Relaxed structures from a DFT study of CH3C(CH)CHC(CH3)CH2O adsorbed on Ru(10-11)

They can include metastable forms and reference structures, such as a clean host or a free molecule. Learned potentials proposed many of the starting structures, and made any amorphous part.

A slab (C7H10ORu56), relaxed in rev-vdW-DF2 with the first 28 atoms held:
74
Lattice="9.7555 0 0 -4.8777 9.4871 0 0 0 25" pbc="T T F"
Ru 3.493 0 6
Ru 8.371 1.355 6
Ru 3.493 2.711 6
Ru -1.385 4.066 6
Ru 3.493 5.421 6
Ru -1.385 6.777 6
Ru 3.493 8.132 6
Ru 0.866 0 6.343
Ru 5.743 1.355 6.343
Ru 0.866 2.711 6.343
Ru 5.744 4.066 6.343
Ru 0.866 5.421 6.343
Ru 5.744 6.777 6.343
Ru 0.866 8.132 6.343
Ru 7.241 0 8.058
Ru 2.363 1.355 8.058
Ru 7.241 2.711 8.058
Ru 2.363 4.066 8.058
Ru -2.515 5.421 8.058
Ru 2.363 6.777 8.058
Ru -2.515 8.132 8.058
Ru 4.614 0 8.401
Ru -0.264 1.355 8.401
Ru 4.614 2.711 8.401
Ru -0.264 4.066 8.401
Ru 4.614 5.421 8.401
Ru -0.264 6.777 8.401
Ru 4.614 8.132 8.401
Ru 6.1 1.363 10.146
Ru 6.111 4.077 10.122
Ru 1.218 5.412 10.146
Ru 1.219 8.136 10.147
Ru 1.215 0.015 10.153
Ru 1.224 2.727 10.166
Ru 6.098 6.775 10.152
Ru 3.499 1.375 10.489
Ru 8.336 2.71 10.484
Ru 3.493 4.067 10.502
Ru -1.394 5.434 10.468
Ru 3.476 6.763 10.495
Ru -1.408 8.145 10.481
Ru 3.469 9.484 10.479
Ru 0.144 1.343 12.125
Ru 0.134 6.782 12.129
Ru 4.999 8.136 12.135
Ru 0.115 9.466 12.134
Ru 5.024 2.694 12.201
Ru 0.102 4.054 12.205
Ru 5.008 5.46 12.191
Ru 2.34 0.002 12.42
Ru 2.349 2.707 12.431
Ru 2.327 5.417 12.42
Ru -2.519 6.844 12.41
Ru 2.335 8.106 12.416
Ru 7.252 4.146 12.53
Ru 7.3 1.284 12.554
C 5.699 3.956 13.833
O -1.036 3.988 13.951
H 5.119 4.826 14.263
C 5.408 2.688 14.43
C 6.412 1.616 14.541
C 7.855 1.696 14.631
H 5.98 0.688 14.937
H 9.55 0.384 15.04
C -1.159 2.995 14.964
H 3.388 3.232 15.031
H 3.092 9.066 15.16
H 3.8 1.51 15.283
C 4.194 2.537 15.324
H -0.135 2.74 15.29
C 8.504 0.522 15.355
H -1.679 3.488 15.811
H 8.495 0.696 16.449
H 4.47 2.753 16.372

A slab (C7H10ORu56), relaxed in rev-vdW-DF2 with the first 28 atoms held:
74
Lattice="9.7555 0 0 -4.8777 9.4871 0 0 0 25" pbc="T T F"
Ru 3.493 0 6
Ru 8.371 1.355 6
Ru 3.493 2.711 6
Ru -1.385 4.066 6
Ru 3.493 5.421 6
Ru -1.385 6.777 6
Ru 3.493 8.132 6
Ru 0.866 0 6.343
Ru 5.743 1.355 6.343
Ru 0.866 2.711 6.343
Ru 5.744 4.066 6.343
Ru 0.866 5.421 6.343
Ru 5.744 6.777 6.343
Ru 0.866 8.132 6.343
Ru 7.241 0 8.058
Ru 2.363 1.355 8.058
Ru 7.241 2.711 8.058
Ru 2.363 4.066 8.058
Ru -2.515 5.421 8.058
Ru 2.363 6.777 8.058
Ru -2.515 8.132 8.058
Ru 4.614 0 8.401
Ru -0.264 1.355 8.401
Ru 4.614 2.711 8.401
Ru -0.264 4.066 8.401
Ru 4.614 5.421 8.401
Ru -0.264 6.777 8.401
Ru 4.614 8.132 8.401
Ru 6.1 4.083 10.144
Ru 1.224 5.429 10.14
Ru 1.216 8.133 10.14
Ru 1.208 0.008 10.15
Ru 6.095 1.355 10.154
Ru 1.243 2.717 10.155
Ru 6.098 6.775 10.159
Ru 8.348 0 10.486
Ru 3.474 1.376 10.491
Ru 8.356 2.702 10.465
Ru 3.514 4.085 10.506
Ru -1.408 5.445 10.461
Ru 3.477 6.76 10.513
Ru -1.42 8.132 10.493
Ru 0.139 1.365 12.129
Ru 0.102 4.071 12.107
Ru 0.135 6.78 12.132
Ru 5.013 8.168 12.138
Ru 0.11 9.462 12.129
Ru 5.046 2.705 12.166
Ru 4.993 5.456 12.304
Ru 2.342 0.027 12.415
Ru -2.496 6.83 12.436
Ru 2.329 8.132 12.405
Ru 7.258 1.296 12.464
Ru 2.356 2.667 12.495
Ru 7.316 4.064 12.455
Ru 2.304 5.473 12.47
C 6.244 2.767 13.828
O 2.491 4.092 14.007
H 6.637 1.802 14.318
C 5.955 5.217 14.386
C 6.681 3.949 14.524
C 4.521 5.424 14.455
H 6.548 6.084 14.739
H 4.716 7.59 14.726
H 4.181 3.321 14.93
C 3.63 4.27 14.88
H 3.048 6.981 14.891
C 4.107 6.745 15.092
H -1.369 3.002 15.466
C 7.735 3.875 15.605
H -1.39 4.778 15.595
H 3.205 4.489 15.879
H 4.237 6.684 16.191
H 7.257 3.809 16.599

A slab (C7H10ORu56), relaxed in rev-vdW-DF2 with the first 28 atoms held:
74
Lattice="9.7555 0 0 -4.8777 9.4871 0 0 0 25" pbc="T T F"
Ru 3.493 0 6
Ru 8.371 1.355 6
Ru 3.493 2.711 6
Ru -1.385 4.066 6
Ru 3.493 5.421 6
Ru -1.385 6.777 6
Ru 3.493 8.132 6
Ru 0.866 0 6.343
Ru 5.743 1.355 6.343
Ru 0.866 2.711 6.343
Ru 5.744 4.066 6.343
Ru 0.866 5.421 6.343
Ru 5.744 6.777 6.343
Ru 0.866 8.132 6.343
Ru 7.241 0 8.058
Ru 2.363 1.355 8.058
Ru 7.241 2.711 8.058
Ru 2.363 4.066 8.058
Ru -2.515 5.421 8.058
Ru 2.363 6.777 8.058
Ru -2.515 8.132 8.058
Ru 4.614 0 8.401
Ru -0.264 1.355 8.401
Ru 4.614 2.711 8.401
Ru -0.264 4.066 8.401
Ru 4.614 5.421 8.401
Ru -0.264 6.777 8.401
Ru 4.614 8.132 8.401
Ru 6.108 1.357 10.123
Ru 1.223 5.422 10.124
Ru 1.218 8.131 10.147
Ru 1.211 0.023 10.17
Ru 1.236 2.717 10.152
Ru 6.107 4.081 10.183
Ru 6.096 6.779 10.153
Ru 8.357 0.009 10.486
Ru 3.502 1.372 10.491
Ru 8.34 2.716 10.457
Ru 3.499 4.062 10.489
Ru -1.401 5.431 10.486
Ru 3.481 6.777 10.485
Ru -1.426 8.135 10.482
Ru 0.193 4.1 12.112
Ru 0.164 6.771 12.136
Ru 5.012 8.139 12.147
Ru 0.12 9.463 12.133
Ru 0.106 1.371 12.182
Ru 5.034 2.715 12.18
Ru 4.986 5.431 12.175
Ru 2.349 0.007 12.427
Ru 2.366 2.689 12.418
Ru -2.523 6.817 12.414
Ru 2.335 8.135 12.421
Ru 7.23 1.229 12.463
Ru 2.351 5.44 12.527
Ru 7.339 4.125 12.551
C 8.231 2.443 13.719
H -0.402 2.236 13.934
O 3.849 5.191 13.948
C 5.148 3.1 14.327
H 2.988 3.358 14.502
C 6.386 3.909 14.539
C 7.75 3.458 14.619
C 3.928 3.958 14.663
H 4.205 1.23 14.963
H 5.98 1.187 15.001
H 6.221 4.866 15.053
C 5.104 1.827 15.178
H -0.022 4.12 15.205
C -1.06 4.147 15.572
H 3.927 4.217 15.746
H -1.345 5.199 15.719
H 5.095 2.096 16.253
H -1.097 3.645 16.554

A slab (C7H10ORu56), relaxed in rev-vdW-DF2 with the first 28 atoms held:
74
Lattice="9.7555 0 0 -4.8777 9.4871 0 0 0 25" pbc="T T F"
Ru 3.493 0 6
Ru 8.371 1.355 6
Ru 3.493 2.711 6
Ru -1.385 4.066 6
Ru 3.493 5.421 6
Ru -1.385 6.777 6
Ru 3.493 8.132 6
Ru 0.866 0 6.343
Ru 5.743 1.355 6.343
Ru 0.866 2.711 6.343
Ru 5.744 4.066 6.343
Ru 0.866 5.421 6.343
Ru 5.744 6.777 6.343
Ru 0.866 8.132 6.343
Ru 7.241 0 8.058
Ru 2.363 1.355 8.058
Ru 7.241 2.711 8.058
Ru 2.363 4.066 8.058
Ru -2.515 5.421 8.058
Ru 2.363 6.777 8.058
Ru -2.515 8.132 8.058
Ru 4.614 0 8.401
Ru -0.264 1.355 8.401
Ru 4.614 2.711 8.401
Ru -0.264 4.066 8.401
Ru 4.614 5.421 8.401
Ru -0.264 6.777 8.401
Ru 4.614 8.132 8.401
Ru 1.216 2.72 10.137
Ru 1.228 5.425 10.127
Ru 1.231 8.134 10.146
Ru 1.214 0.009 10.15
Ru 6.098 1.357 10.163
Ru 6.129 4.084 10.183
Ru 6.11 6.782 10.169
Ru -1.391 5.46 10.435
Ru 8.352 0.007 10.488
Ru 3.489 1.364 10.481
Ru 8.348 2.717 10.486
Ru 3.514 4.066 10.488
Ru 3.508 6.756 10.506
Ru -1.405 8.14 10.479
Ru 0.127 1.359 12.142
Ru 0.123 4.073 12.126
Ru 0.152 6.781 12.119
Ru 5.023 8.165 12.14
Ru 0.114 9.448 12.134
Ru 4.981 2.699 12.192
Ru 4.982 5.466 12.303
Ru 2.344 0.012 12.415
Ru 2.306 2.702 12.391
Ru 2.306 5.421 12.395
Ru 2.339 8.117 12.414
Ru 7.264 1.311 12.469
Ru -2.475 6.826 12.457
Ru 7.287 4.045 12.553
C 6.358 2.793 13.858
O -2.167 5.526 14.027
H 6.87 1.882 14.349
C 4.465 4.391 14.288
C 5.048 3.047 14.384
H 3.387 4.397 14.525
C 5.144 5.648 14.492
H 3.261 6.708 14.817
H 4.71 7.745 14.903
C 6.575 5.634 15.028
C 4.314 6.743 15.143
H 4.721 1.051 15.165
H 3.284 2.102 15.215
C 4.38 2.082 15.336
H -2.991 6.574 15.575
H 6.717 4.789 15.731
H 4.334 6.631 16.245
H 4.606 2.367 16.38

A slab (C7H10ORu56), relaxed in rev-vdW-DF2 with the first 28 atoms held:
74
Lattice="9.7555 0 0 -4.8777 9.4871 0 0 0 25" pbc="T T F"
Ru 3.493 0 6
Ru 8.371 1.355 6
Ru 3.493 2.711 6
Ru -1.385 4.066 6
Ru 3.493 5.421 6
Ru -1.385 6.777 6
Ru 3.493 8.132 6
Ru 0.866 0 6.343
Ru 5.743 1.355 6.343
Ru 0.866 2.711 6.343
Ru 5.744 4.066 6.343
Ru 0.866 5.421 6.343
Ru 5.744 6.777 6.343
Ru 0.866 8.132 6.343
Ru 7.241 0 8.058
Ru 2.363 1.355 8.058
Ru 7.241 2.711 8.058
Ru 2.363 4.066 8.058
Ru -2.515 5.421 8.058
Ru 2.363 6.777 8.058
Ru -2.515 8.132 8.058
Ru 4.614 0 8.401
Ru -0.264 1.355 8.401
Ru 4.614 2.711 8.401
Ru -0.264 4.066 8.401
Ru 4.614 5.421 8.401
Ru -0.264 6.777 8.401
Ru 4.614 8.132 8.401
Ru 1.23 0.009 10.145
Ru 6.122 1.356 10.144
Ru 6.091 4.082 10.147
Ru 1.207 5.43 10.143
Ru 6.088 6.795 10.149
Ru 1.215 2.698 10.158
Ru 1.23 8.133 10.158
Ru 3.535 1.364 10.503
Ru 8.349 2.721 10.479
Ru 3.485 4.058 10.497
Ru -1.411 5.416 10.494
Ru 3.464 6.785 10.488
Ru -1.382 8.142 10.485
Ru 3.469 9.483 10.473
Ru 0.13 1.373 12.135
Ru 0.141 4.065 12.14
Ru 4.984 5.453 12.14
Ru 0.107 6.745 12.141
Ru 5.028 8.124 12.139
Ru 4.982 0.006 12.179
Ru 5.023 2.721 12.165
Ru 2.352 0.023 12.416
Ru 2.339 2.724 12.421
Ru 7.246 4.149 12.421
Ru 2.332 5.404 12.414
Ru -2.543 6.791 12.412
Ru 7.283 1.463 12.514
Ru 2.403 8.079 12.533
C 8.18 0.112 13.794
O 6.044 2.319 13.942
H 9.27 0.216 14.057
C 5.038 0.053 14.345
C 1.19 8.491 14.494
H 2.85 0.245 14.583
C 2.612 8.66 14.635
H -1.391 8.05 14.764
C 5.407 1.445 14.885
H 0.816 7.547 14.913
C -1.171 9.111 14.956
H 4.489 1.96 15.216
H 4.411 7.654 15.302
C 3.363 7.788 15.611
H 6.093 1.353 15.75
H 2.898 6.794 15.686
H -1.18 9.27 16.055
H 3.346 8.245 16.616
